Relaxed structures from a DFT study of the aqueous equilibrium [Ti(H2O)7]⁴⁺ ⇌ [Ti(OH)(H2O)5]³⁺ + H2O + H⁺

They can include metastable forms and fragments. Learned potentials proposed many of the starting structures.

A dissolved species (16 H, 8 O and 1 Ti atoms, charge +4, singlet), relaxed in B3LYP-D4 in a continuum of water:
25
pbc="F F F"
Ti -0.005 0.006 0.002
O 1.868 0.105 -0.853
O -0.217 -0.288 -2.112
O -0.543 -1.968 -0.255
O 0.702 1.395 1.335
O -0.028 1.923 -0.913
O -1.039 -0.405 1.808
O -1.994 0.425 -0.251
O 1.275 -1.205 1.223
H 2.027 0.749 -1.568
H 2.666 0.088 -0.294
H 0.383 -0.936 -2.525
H -1.103 -0.438 -2.489
H -1.148 -2.219 -0.977
H -0.794 -2.495 0.527
H 1.422 1.999 1.071
H 0.78 1.225 2.291
H -0.301 1.945 -1.849
H -0.498 2.639 -0.448
H -1.584 0.306 2.194
H -0.513 -0.802 2.526
H -2.343 0.955 -0.99
H -2.662 -0.243 -0.01
H 1.968 -0.776 1.757
H 1.681 -1.984 0.8

A dissolved species (14 H, 7 O and 1 Ti atoms, charge +4, singlet), relaxed in B3LYP-D4 in a continuum of water:
22
pbc="F F F"
Ti -0.08 0.006 0.053
O -0.912 -0.119 1.9
O 0.575 1.659 1.077
O 1.65 0.55 -0.945
O 1.127 -1.34 0.888
O 0.125 -1.312 -1.528
O -1.949 -0.727 -0.196
O -0.803 1.384 -1.192
H -1.284 -0.961 2.232
H -0.538 0.37 2.658
H 0.738 2.495 0.6
H 1.298 1.547 1.727
H 2.384 0.981 -0.469
H 2.032 -0.1 -1.565
H 1.063 -1.677 1.801
H 1.915 -1.716 0.452
H -0.238 -1.049 -2.396
H -0.115 -2.247 -1.375
H -2.287 -0.994 -1.073
H -2.697 -0.381 0.328
H -1.749 1.57 -1.34
H -0.255 2.059 -1.636

A dissolved species (16 H, 8 O and 1 Ti atoms, charge +4, singlet), relaxed in B3LYP-D4 in a continuum of water:
25
pbc="F F F"
Ti 0.007 -0.002 0.005
O 0.123 0.549 -1.976
O 0.169 0.646 1.95
O -2.023 -0.052 0.342
O -0.677 2.024 -0.167
O -0.171 -1.657 1.317
O -0.823 -1.634 -1.119
O 1.68 -1.134 -0.365
O 1.713 1.255 0.007
H 0.613 1.357 -2.221
H 0.293 -0.115 -2.669
H -0.528 0.417 2.593
H 0.535 1.515 2.193
H -2.474 0.685 0.793
H -2.435 -0.88 0.654
H -0.978 2.491 0.633
H -1.333 2.207 -0.865
H 0.543 -1.796 1.967
H -0.375 -2.518 0.907
H -0.227 -2.172 -1.673
H -1.613 -1.441 -1.658
H 1.702 -2.104 -0.276
H 2.296 -0.876 -1.076
H 1.541 2.211 0.096
H 2.444 1.025 0.609

A dissolved species (16 H, 8 O and 1 Ti atoms, charge +4, singlet), relaxed in B3LYP-D4 in a continuum of water:
25
pbc="F F F"
Ti -0.011 -0.048 0.031
O -0.269 -0.065 2.092
O -0.821 0.563 -1.757
O -1.984 -0.66 0.398
O 1.584 -0.137 -1.394
O 1.341 1.442 0.46
O 1.485 -1.273 0.845
O -1.182 1.719 0.387
O -0.252 -1.937 -0.798
H -1.173 -0.074 2.456
H 0.303 0.456 2.685
H -0.51 0.192 -2.603
H -1.781 0.716 -1.837
H -2.685 0.016 0.346
H -2.315 -1.482 -0.005
H 1.556 -0.838 -2.07
H 1.819 0.692 -1.852
H 2.288 1.225 0.557
H 1.131 2.137 1.111
H 2.371 -1.23 0.441
H 1.588 -1.32 1.812
H -1.217 2.076 1.293
H -1.032 2.475 -0.211
H -0.713 -2.067 -1.648
H 0.479 -2.58 -0.736

A dissolved species with 12 outer waters (40 H, 20 O and 1 Ti atoms, charge +4, singlet), relaxed in B3LYP-D4 in a continuum of water:
61
pbc="F F F"
Ti -0.405 0.114 -0.211
O -0.036 0.946 -2.214
O -0.113 0.424 1.772
O -2.431 0.003 0.62
O -1.255 1.946 -0.284
O -0.505 -1.758 0.726
O -1.527 -0.942 -1.58
O 1.228 -0.921 -0.829
O 1.331 1.411 -0.005
H 0.722 1.567 -2.247
H 0.147 0.261 -2.895
H -0.519 -0.139 2.488
H 0.102 1.344 2.102
H -3.125 0.156 -0.041
H -2.703 -0.805 1.139
H -1.722 2.306 0.521
H -0.821 2.734 -0.752
H 0.292 -2.062 1.247
H -0.971 -2.513 0.307
H -1.073 -1.204 -2.435
H -2.02 -1.739 -1.25
H 1.106 -1.863 -1.132
H 1.921 -0.502 -1.435
H 1.139 2.204 0.538
H 2.039 0.923 0.5
O -2.498 -3.137 -0.389
H -2.971 -3.014 0.461
H -2.743 -4.006 -0.74
O -0.024 -1.406 -3.682
H -0.4 -1.657 -4.54
H 0.446 -2.193 -3.331
O -0.212 4.021 -1.455
H 0.078 4.67 -0.794
H 0.609 3.73 -1.907
O 3.088 0.086 -2.361
H 2.826 1.003 -2.586
H 3.128 -0.381 -3.21
O -2.304 3.177 1.841
H -2.833 2.672 2.48
H -2.836 3.959 1.624
O -3.122 -2.099 2.134
H -3.941 -1.987 2.639
H -2.387 -1.978 2.778
O -0.874 -1.324 3.627
H -0.035 -1.813 3.498
H -0.897 -1.073 4.563
O 0.426 2.953 2.189
H 0.869 3.294 2.981
H -0.497 3.289 2.211
O 3.104 -0.031 1.459
H 3.5 0.467 2.192
H 3.859 -0.336 0.929
O 0.997 -3.32 -1.946
H 1.807 -3.853 -1.985
H 0.305 -3.922 -1.628
O 2.063 2.772 -2.674
H 2.771 3.194 -2.159
H 2.177 3.098 -3.582
O 1.527 -2.219 2.327
H 2.047 -3.036 2.305
H 2.148 -1.494 2.081

A dissolved species with 12 outer waters (40 H, 20 O and 1 Ti atoms, charge +4, singlet), relaxed in B3LYP-D4 in a continuum of water:
61
pbc="F F F"
Ti -0.263 0.503 -0.06
O -0.108 1.271 -2.044
O 0.003 1.014 1.901
O -2.289 0.426 0.451
O -0.959 2.519 -0.08
O -0.35 -1.24 1.106
O -1.261 -0.915 -1.337
O 1.256 -0.608 -0.717
O 1.494 1.748 -0.016
H 0.594 1.941 -2.1
H 0.07 0.595 -2.755
H -0.684 0.724 2.578
H 0.311 1.931 2.128
H -2.614 1.197 0.989
H -2.6 -0.387 0.94
H -1.454 2.789 0.725
H -1.554 2.754 -0.856
H 0.537 -1.418 1.548
H -0.645 -2.081 0.673
H -0.851 -1.068 -2.232
H -2.195 -0.692 -1.484
H 1.276 -1.614 -0.736
H 1.999 -0.283 -1.314
H 1.393 2.558 0.532
H 2.302 1.277 0.335
O 2.291 -2.335 -3.417
H 2.602 -2.981 -4.069
H 2.028 -2.845 -2.617
O -2.755 2.519 2.04
H -3.623 2.937 2.143
H -2.596 1.991 2.851
O 3.36 -0.143 -2.155
H 3.191 -0.902 -2.761
H 3.409 0.644 -2.719
O -2.601 3.157 -2.043
H -2.149 3.223 -2.899
H -3.008 4.028 -1.909
O -1.07 -3.661 0.086
H -1.224 -4.384 0.714
H -1.817 -3.689 -0.533
O 2.053 -1.621 2.127
H 2.129 -1.445 3.078
H 2.642 -0.963 1.695
O 1.433 -3.203 -0.94
H 0.555 -3.542 -0.643
H 2.083 -3.581 -0.327
O 3.625 0.313 0.76
H 4.394 0.731 1.177
H 3.919 0.041 -0.131
O -1.894 0.383 3.609
H -1.66 0.148 4.52
H -2.377 -0.388 3.235
O -3.16 -1.547 2.026
H -4.114 -1.723 2.052
H -2.738 -2.404 1.853
O 0.056 -0.829 -3.645
H 0.871 -1.395 -3.693
H -0.376 -0.872 -4.511
O 1.009 3.474 2.08
H 1.701 3.698 2.722
H 0.402 4.23 2.069

A dissolved species with 12 outer waters (40 H, 20 O and 1 Ti atoms, charge +4, singlet), relaxed in B3LYP-D4 in a continuum of water:
61
pbc="F F F"
Ti -0.579 -0.04 -0.199
O -0.202 0.36 -2.218
O -0.683 0.761 1.697
O -2.644 -0.262 0.014
O -1.44 1.796 -0.657
O -0.762 -1.618 1.232
O -1.203 -1.818 -1.304
O 1.109 -1.099 -0.386
O 1.058 1.322 -0.043
H 0.128 1.256 -2.461
H 0.242 -0.343 -2.763
H -1.482 0.563 2.276
H -0.478 1.725 1.785
H -3.127 0.56 0.292
H -2.979 -0.978 0.622
H -2.075 2.225 -0.041
H -0.99 2.448 -1.27
H 0.042 -1.647 1.848
H -0.833 -2.486 0.802
H -0.621 -2.043 -2.079
H -2.107 -1.726 -1.648
H 1.17 -2.093 -0.292
H 1.944 -0.785 -0.859
H 0.811 2.202 0.304
H 1.794 0.992 0.548
O 0.075 3.396 1.576
H 0.528 3.704 2.378
H -0.73 3.936 1.51
O 1.475 -3.703 -0.255
H 1.876 -4.009 0.575
H 0.696 -4.267 -0.388
O -3.509 2.084 1.037
H -3.454 1.736 1.952
H -4.39 2.474 0.932
O 0.534 -1.912 -3.353
H 1.409 -2.344 -3.185
H 0.277 -2.135 -4.261
O 3.046 0.255 1.382
H 3.541 -0.108 0.623
H 3.673 0.817 1.864
O 3.424 -0.589 -1.413
H 3.514 0.13 -2.058
H 3.467 -1.427 -1.932
O 1.412 4.714 -0.726
H 1.07 4.394 0.132
H 2.371 4.58 -0.678
O -3.749 -1.881 1.836
H -4.694 -2.068 1.723
H -3.338 -2.733 2.056
O 0.03 3.079 -2.375
H -0.364 3.595 -3.095
H 0.61 3.701 -1.859
O -2.846 0.397 3.137
H -2.775 0.378 4.103
H -3.246 -0.461 2.865
O 2.889 -3.018 -2.544
H 2.528 -3.466 -1.747
H 3.401 -3.683 -3.029
O 1.348 -1.521 2.78
H 1.804 -2.365 2.922
H 2.001 -0.949 2.315

A dissolved species with 12 outer waters (40 H, 20 O and 1 Ti atoms, charge +4, singlet), relaxed in B3LYP-D4 in a continuum of water:
61
pbc="F F F"
Ti -0.064 0.013 -0.079
O 0.183 0.668 -2.043
O -0.01 0.569 1.898
O -2.114 -0.144 0.282
O -0.862 1.985 -0.252
O -0.198 -1.737 1.14
O -0.873 -1.538 -1.329
O 1.597 -1.01 -0.532
O 1.603 1.354 0.122
H 0.824 1.416 -2.194
H 0.433 -0.038 -2.692
H -0.751 0.28 2.513
H 0.228 1.509 2.119
H -2.516 0.627 0.764
H -2.438 -0.953 0.761
H -1.395 2.27 0.522
H -1.485 2.063 -1.046
H 0.605 -1.886 1.726
H -0.313 -2.537 0.602
H -0.264 -1.809 -2.054
H -1.709 -1.244 -1.786
H 1.783 -1.988 -0.368
H 2.307 -0.625 -1.143
H 1.37 2.2 0.561
H 2.32 0.951 0.684
O -3.16 -2.031 1.88
H -4.122 -2.152 1.833
H -2.787 -2.926 1.918
O 2.102 2.409 -2.69
H 2.315 3.159 -2.112
H 2.066 2.776 -3.588
O 2.284 -3.446 0.047
H 2.288 -3.282 1.014
H 1.62 -4.139 -0.095
O 3.425 0.188 1.738
H 4.246 -0.053 1.278
H 3.708 0.766 2.466
O 3.44 0.019 -2.048
H 3.074 0.875 -2.364
H 3.621 -0.496 -2.85
O 2.037 -2.109 2.485
H 2.047 -2.266 3.441
H 2.575 -1.297 2.328
O 0.749 -1.515 -3.518
H 1.687 -1.76 -3.56
H 0.394 -1.661 -4.409
O -2.801 2.004 1.737
H -2.698 1.52 2.583
H -3.688 2.393 1.743
O -2.035 -0.039 3.466
H -1.871 -0.244 4.398
H -2.486 -0.823 3.078
O 0.776 3.11 2.108
H 1.405 3.381 2.794
H 0.092 3.798 2.09
O -2.519 2.113 -2.28
H -2.768 1.176 -2.452
H -3.35 2.562 -2.057
O -3.02 -0.619 -2.666
H -3.028 -0.889 -3.599
H -3.881 -0.9 -2.316

A dissolved species with 12 outer waters (38 H, 19 O and 1 Ti atoms, charge +4, singlet), relaxed in B3LYP-D4 in a continuum of water:
58
pbc="F F F"
Ti -0.204 0.286 -0.127
O -1.074 0.432 1.681
O 0.289 2.172 0.518
O 1.603 0.715 -1.109
O 1.036 -0.808 0.948
O 0.038 -1.29 -1.461
O -2.069 -0.491 -0.313
O -0.866 1.355 -1.707
H -1.662 -0.317 1.989
H -0.507 0.703 2.491
H 0.515 2.815 -0.202
H 1.011 2.256 1.223
H 2.378 0.984 -0.545
H 1.946 0.001 -1.706
H 0.649 -1.495 1.589
H 1.914 -1.169 0.593
H -0.644 -1.342 -2.167
H 0.08 -2.21 -1.026
H -2.298 -0.892 -1.201
H -2.852 0.081 -0.047
H -1.819 1.392 -2.044
H -0.383 2.181 -1.963
O -3.323 1.34 -2.557
H -3.84 1.344 -1.721
H -3.631 2.098 -3.078
O 3.339 -1.647 0.092
H 3.288 -1.686 -0.893
H 3.66 -2.51 0.396
O 2.231 2.302 2.263
H 2.562 3.185 2.488
H 2.932 1.863 1.72
O -0.033 -2.707 2.327
H 0.381 -3.064 3.128
H -0.947 -2.431 2.572
O 2.868 -1.214 -2.567
H 3.587 -0.95 -3.164
H 2.321 -1.834 -3.076
O -2.518 -1.594 2.631
H -3.221 -1.953 2.066
H -2.931 -1.437 3.496
O 0.583 3.608 -1.746
H 0.178 4.482 -1.863
H 1.445 3.649 -2.19
O -4.176 1.034 0.082
H -4.076 1.797 0.675
H -4.995 0.594 0.361
O -2.374 -1.27 -2.813
H -2.841 -0.45 -3.076
H -2.931 -2.015 -3.088
O 0.072 -3.623 -0.323
H 0.062 -3.46 0.647
H 0.886 -4.124 -0.491
O 0.322 1.055 3.749
H 1.132 1.465 3.364
H 0.625 0.243 4.186
O 3.781 1.049 0.446
H 3.908 0.074 0.46
H 4.597 1.428 0.085

A dissolved species with 12 outer waters (38 H, 19 O and 1 Ti atoms, charge +4, singlet), relaxed in B3LYP-D4 in a continuum of water:
58
pbc="F F F"
Ti -0.366 -0.293 -0.249
O -0.76 -0.569 1.71
O 0.225 1.399 0.71
O 1.191 0.452 -1.46
O 1.078 -1.547 0.317
O -0.411 -1.61 -1.839
O -2.235 -1.058 -0.233
O -1.318 1.088 -1.373
H -0.931 -1.469 2.114
H -1.245 0.132 2.238
H 0.373 2.212 0.148
H 0.97 1.285 1.38
H 2.043 0.645 -0.97
H 1.452 -0.088 -2.243
H 1.34 -1.655 1.286
H 1.895 -1.753 -0.234
H 0.384 -1.712 -2.434
H -1.23 -1.62 -2.398
H -2.691 -1.201 -1.105
H -2.909 -0.666 0.416
H -2.309 1.297 -1.236
H -0.833 1.946 -1.502
O 2.219 0.882 2.331
H 2.443 1.452 3.083
H 2.074 -0.022 2.693
O -3.819 1.601 -1.043
H -3.993 2.549 -0.942
H -4.046 1.193 -0.177
O -3.975 0.125 1.288
H -4.724 -0.368 1.658
H -3.494 0.532 2.046
O 1.843 -1.522 -3.174
H 2.079 -1.686 -4.099
H 2.577 -1.84 -2.601
O -2.913 -1.506 -2.771
H -3.218 -0.774 -3.332
H -3.393 -2.295 -3.07
O -0.883 -2.854 2.998
H -1.015 -3.677 2.499
H -1.5 -2.902 3.745
O 3.471 0.738 -0.133
H 4.075 1.469 -0.33
H 3.193 0.85 0.807
O 3.35 -1.884 -0.955
H 3.686 -1.002 -0.675
H 3.961 -2.545 -0.595
O 1.732 -1.821 2.834
H 2.469 -2.428 3.004
H 0.923 -2.266 3.167
O 2.497 3.465 -2.569
H 2.618 2.643 -3.071
H 3.274 3.509 -1.988
O 0.216 3.283 -1.125
H 1.047 3.387 -1.66
H -0.14 4.172 -0.976
O -2.177 1.179 3.08
H -2.222 1.031 4.039
H -1.946 2.116 2.97

A dissolved species with 12 outer waters (38 H, 19 O and 1 Ti atoms, charge +4, singlet), relaxed in B3LYP-D4 in a continuum of water:
58
pbc="F F F"
Ti -0.506 0.789 -0.023
O -0.948 0.733 1.992
O 0.484 2.396 0.966
O 0.83 1.617 -1.38
O 0.888 -0.463 0.511
O -0.701 -0.419 -1.609
O -2.281 -0.093 0.174
O -1.65 2.333 -0.712
H -1.026 -0.151 2.489
H -0.427 1.344 2.538
H 0.555 3.232 0.454
H 1.364 2.192 1.403
H 1.791 1.629 -1.051
H 0.872 1.247 -2.298
H 1.237 -0.602 1.453
H 1.377 -1.097 -0.12
H -0.14 -0.307 -2.429
H -0.779 -1.435 -1.421
H -2.815 -0.415 -0.622
H -2.922 0.133 0.924
H -2.583 2.414 -0.454
H -1.24 3.247 -0.786
O 2.05 -2.216 -0.966
H 2.457 -1.946 -1.827
H 2.742 -2.692 -0.48
O -0.67 -2.911 -1.157
H -1.027 -3.092 -0.256
H 0.306 -2.946 -1.067
O -0.951 -1.513 3.255
H -1.514 -1.586 4.041
H -1.242 -2.227 2.632
O 3.05 -1.431 -3.396
H 3.146 -2.159 -4.032
H 3.909 -0.978 -3.396
O -0.203 4.52 -0.653
H -0.561 5.34 -0.276
H 0.247 4.781 -1.473
O 1.703 -0.831 2.937
H 2.334 -1.562 3.035
H 0.846 -1.157 3.297
O -4.027 0.497 2.011
H -4.659 -0.223 2.169
H -3.615 0.661 2.874
O 2.725 1.662 2.145
H 2.467 0.844 2.623
H 3.145 2.245 2.796
O 3.309 1.583 -0.57
H 3.71 0.746 -0.851
H 3.272 1.538 0.412
O 0.872 0.165 -3.616
H 0.561 0.335 -4.518
H 1.682 -0.401 -3.673
O -3.755 -0.986 -1.778
H -4.487 -0.388 -1.996
H -3.25 -1.073 -2.603
O -1.72 -3.352 1.389
H -2.687 -3.309 1.298
H -1.541 -4.264 1.67

A dissolved species with 12 outer waters (38 H, 19 O and 1 Ti atoms, charge +4, singlet), relaxed in B3LYP-D4 in a continuum of water:
58
pbc="F F F"
Ti -0.228 0.267 -0.276
O -1.097 0.111 1.519
O 0.538 1.847 0.78
O 1.559 0.686 -1.303
O 0.976 -1.047 0.564
O -0.155 -1.167 -1.783
O -2.176 -0.243 -0.613
O -0.783 1.749 -1.507
H -1.353 -0.834 1.763
H -0.862 0.623 2.363
H 0.895 2.605 0.248
H 1.172 1.625 1.524
H 2.363 0.803 -0.707
H 1.827 0.008 -1.973
H 1.022 -1.255 1.548
H 1.632 -1.642 0.065
H -0.819 -1.045 -2.507
H -0.31 -2.082 -1.397
H -2.463 -0.346 -1.557
H -2.894 0.233 -0.1
H -1.729 2.151 -1.473
H -0.139 2.495 -1.603
O -1.417 -2.444 2.002
H -2.272 -2.843 2.22
H -1.115 -2.878 1.173
O -2.371 -0.647 -3.246
H -2.899 -1.355 -3.648
H -2.43 0.109 -3.852
O 3.663 0.964 0.263
H 4.257 0.202 0.18
H 3.296 0.909 1.174
O 2.633 -1.163 -3.011
H 2.112 -1.474 -3.769
H 3.494 -0.907 -3.379
O -0.375 -3.467 -0.489
H -0.761 -4.253 -0.907
H 0.587 -3.632 -0.454
O 2.227 1.016 2.651
H 1.879 0.177 3.015
H 2.561 1.53 3.403
O 1.053 3.698 -1.078
H 1.911 3.729 -1.531
H 0.777 4.622 -0.967
O -3.098 2.828 -1.364
H -3.596 2.315 -0.688
H -3.616 2.751 -2.182
O 2.454 -2.703 -0.733
H 2.626 -2.258 -1.598
H 3.324 -2.914 -0.361
O -4.091 1.121 0.591
H -4.984 0.741 0.558
H -3.941 1.36 1.52
O -0.681 1.345 3.75
H -1.281 2.102 3.847
H 0.213 1.726 3.771
O 1.051 -1.575 3.112
H 0.163 -1.988 3.121
H 1.672 -2.287 3.331
